Relaxed crystal structures

ZnV2O6 (I4122), no spin, relaxed in r2SCAN+U:
{"group": "I4_122", "cell": {"a": 10.496, "c": 11.566}, "sites": [["Zn", "4a", 0, 0, 0], ["V", "8f", 0.1483, 0.25, 0.125], ["O", "8d", 0.2466, 0.2466, 0], ["O", "16g", 0.0563, 0.1223, 0.1155]]}

CuV2O6 (I4122), relaxed in r2SCAN+U:
{"group": "I4_122", "cell": {"a": 10.07, "c": 11.841}, "sites": [["Cu", "4a", 0, 0, 0], ["V", "8f", 0.1631, 0.25, 0.125], ["O", "8d", 0.2603, 0.2603, 0], ["O", "16g", 0.0698, 0.1153, 0.1111]]}

CuVO3 (I4/mmm), relaxed in r2SCAN+U:
{"group": "I4/mmm", "cell": {"a": 13.808, "c": 9.414}, "sites": [["Cu", "8f", 0.25, 0.25, 0.25], ["V", "8h", 0.1266, 0.1266, 0], ["O", "8i", 0.1468, 0, 0], ["O", "16m", 0.1752, 0.1752, 0.1453]]}

MgV2O6 (I4/mmm), no spin, relaxed in r2SCAN+U:
{"group": "I4/mmm", "cell": {"a": 9.995, "c": 9.929}, "sites": [["Mg", "4d", 0, 0.5, 0.25], ["V", "8i", 0.2472, 0, 0], ["O", "8h", 0.143, 0.143, 0], ["O", "16n", 0, 0.342, 0.136]]}

HgV2O6 (I4/mmm), relaxed in r2SCAN+U:
{"group": "I4/mmm", "cell": {"a": 10.36, "c": 10.595}, "sites": [["Hg", "4d", 0, 0.5, 0.25], ["V", "8i", 0.2386, 0, 0], ["O", "8h", 0.138, 0.138, 0], ["O", "16n", 0, 0.3296, 0.1279]]}

ZnV2O6 (C2/m), no spin, relaxed in r2SCAN+U:
{"group": "C2/m", "cell": {"a": 13.088, "b": 9.985, "c": 9.447, "beta": 134.21}, "sites": [["Zn", "4i", 0.2444, 0, 0.3036], ["V", "4g", 0, 0.2522, 0], ["V", "4i", 0.4603, 0, 0.2011], ["O", "4i", 0.3534, 0, 0.2362], ["O", "4i", 0.3711, 0, 0.5846], ["O", "8j", 0.0726, 0.3567, 0.9366], ["O", "8j", 0.1281, 0.1578, 0.1904]]}

AlVO4 (F-43m), no spin, relaxed in r2SCAN+U:
{"group": "F-43m", "cell": {"a": 7.951}, "sites": [["Al", "4a", 0, 0, 0], ["V", "4c", 0.25, 0.25, 0.25], ["O", "16e", 0.1267, 0.1267, 0.1267]]}
